Relaxed surfaces of ZnAsAlSe (R3m)

Miller indices refer to the conventional cell with roughly a = 4.0 Å, c = 19.6 Å. A slab's termination, or an adsorbate's site, needn't be the most stable one. Unless it was free, the lattice is the bulk crystal's, which may come from another functional.

A (11-20) slab (7 Al, 7 As, 7 Se and 7 Zn atoms), relaxed in r2SCAN+rVV10:
28
Lattice="6.9178 0 0 -2.3092 6.5263 0 0 0 25.9306" pbc="T T F"
As 2.402 0.737 6.706
Se 4.522 4.055 6.848
Zn -2.002 6.393 7.434
Al 2.49 2.995 7.453
Al 3.329 0.054 8.855
Zn 5.681 3.303 8.892
Se 5.641 0.836 8.996
As 1.036 4.132 8.983
As 2.257 0.839 10.936
Zn 6.89 0.047 10.991
Al 2.169 3.278 10.986
Se 4.474 4.091 10.952
Al 3.345 0.029 12.965
Se 5.646 0.836 12.965
Zn 5.691 3.313 12.965
As 1.05 4.119 12.965
Zn 6.89 0.047 14.939
Al 2.169 3.278 14.945
As 2.257 0.839 14.995
Se 4.474 4.091 14.978
Se 5.641 0.836 16.935
As 1.036 4.132 16.948
Zn 5.681 3.303 17.039
Al 3.329 0.054 17.076
Al 2.49 2.995 18.478
Zn -2.002 6.393 18.497
Se 4.522 4.055 19.083
As 2.402 0.737 19.224

A (01-18) slab (7 Al, 7 As, 7 Se and 7 Zn atoms), relaxed in r2SCAN+rVV10 with the first 12 atoms held:
28
Lattice="3.9969 0 0 0 11.3018 0 0 0 25.9934" pbc="T T F"
Se 0 1.36 10.965
Zn 1.998 2.821 11.034
As 0 7.041 11.008
Al 1.998 8.428 10.971
As 1.998 4.214 13.005
Al 0 5.601 12.968
Se 1.998 9.834 12.962
Zn 0 11.296 13.031
As 0 1.387 15.003
Al 1.998 2.774 14.966
Se 0 7.008 14.959
Zn 1.998 8.469 15.029
As 0 1.27 6.836
Se 0 6.876 6.784
Zn 1.998 8.046 7.429
Al 1.998 2.397 7.521
Zn 0 5.764 8.932
Al 0 11.252 8.916
Se 1.998 4.247 9
As 1.998 9.863 9.002
Se 1.998 4.239 16.926
As 1.998 9.862 17.014
Al 0 11.244 16.994
Zn 0 5.75 17.142
Zn 1.998 2.409 18.449
Al 1.998 8.011 18.578
Se 0 1.249 19.071
As 0 6.875 19.277
